Relaxed point defects in Rb2NiAs2 (Cmcm)

Each is one defect in a periodic cell, named by the atoms that it adds and removes. Nearby atoms may have rearranged, and its site needn't be the most stable one. Unless it was free, the lattice is the bulk crystal's, which may come from another functional.

One Ni vacancy (As24Ni11Rb24), relaxed in r2SCANh:
59
Lattice="0 0 11.8633 -10.3299 -7.0901 11.8633 10.3299 -7.0901 11.8633" pbc="T T T"
Rb 3.443 -4.155 7.398
Rb -3.434 -4.11 7.429
As -1.19 -1.28 7.389
As 1.209 -1.405 7.461
Ni 0.033 -0.023 8.952
As -4.649 -5.734 10.374
As -2.248 -5.733 10.371
As 2.209 -5.714 10.394
As 4.611 -5.695 10.403
Rb -0.042 -2.883 10.406
Ni -3.449 -7.09 11.863
Ni 3.417 -7.09 11.863
As 1.125 -0.944 12.965
Rb -0.032 -5.795 13.349
Rb 6.874 -5.84 13.335
Rb -3.386 -4.107 13.332
Rb 3.359 -4.079 13.345
Rb -6.761 -5.665 13.373
As -1.14 -1.462 13.395
Ni -10.297 -7.067 14.775
Ni -3.445 -7.08 14.838
Ni 3.426 -7.1 14.804
Rb 0.002 -8.419 16.305
Rb 6.89 -8.44 16.295
Rb -6.88 -8.346 16.279
As 4.639 -5.754 16.291
As -4.635 -5.703 16.322
As -2.234 -5.73 16.325
As 2.236 -5.737 16.293
Rb 0.035 -2.941 16.333
Ni -10.222 -7.09 17.795
Ni -3.447 -7.09 17.795
Ni 3.431 -7.09 17.795
Rb 0.035 -11.239 19.257
As -4.635 -8.477 19.268
As -2.234 -8.45 19.265
As 2.236 -8.443 19.297
As 4.639 -8.426 19.299
Rb -6.88 -5.834 19.311
Rb 0.002 -5.761 19.285
Rb 6.89 -5.74 19.295
Ni -3.445 -7.1 20.752
Ni 3.426 -7.08 20.786
As -1.14 -12.718 22.195
Rb 3.359 -10.101 22.245
Rb -6.761 -8.515 22.217
Rb -0.032 -8.385 22.241
Rb -3.386 -10.073 22.258
Rb 6.874 -8.34 22.255
As 1.125 -13.236 22.625
Rb -0.042 -11.297 25.184
As 2.209 -8.467 25.196
As 4.611 -8.485 25.187
As -4.649 -8.446 25.216
As -2.248 -8.448 25.219
As 1.209 -12.775 28.129
As -1.19 -12.9 28.201
Rb -3.434 -10.07 28.161
Rb 3.443 -10.025 28.192
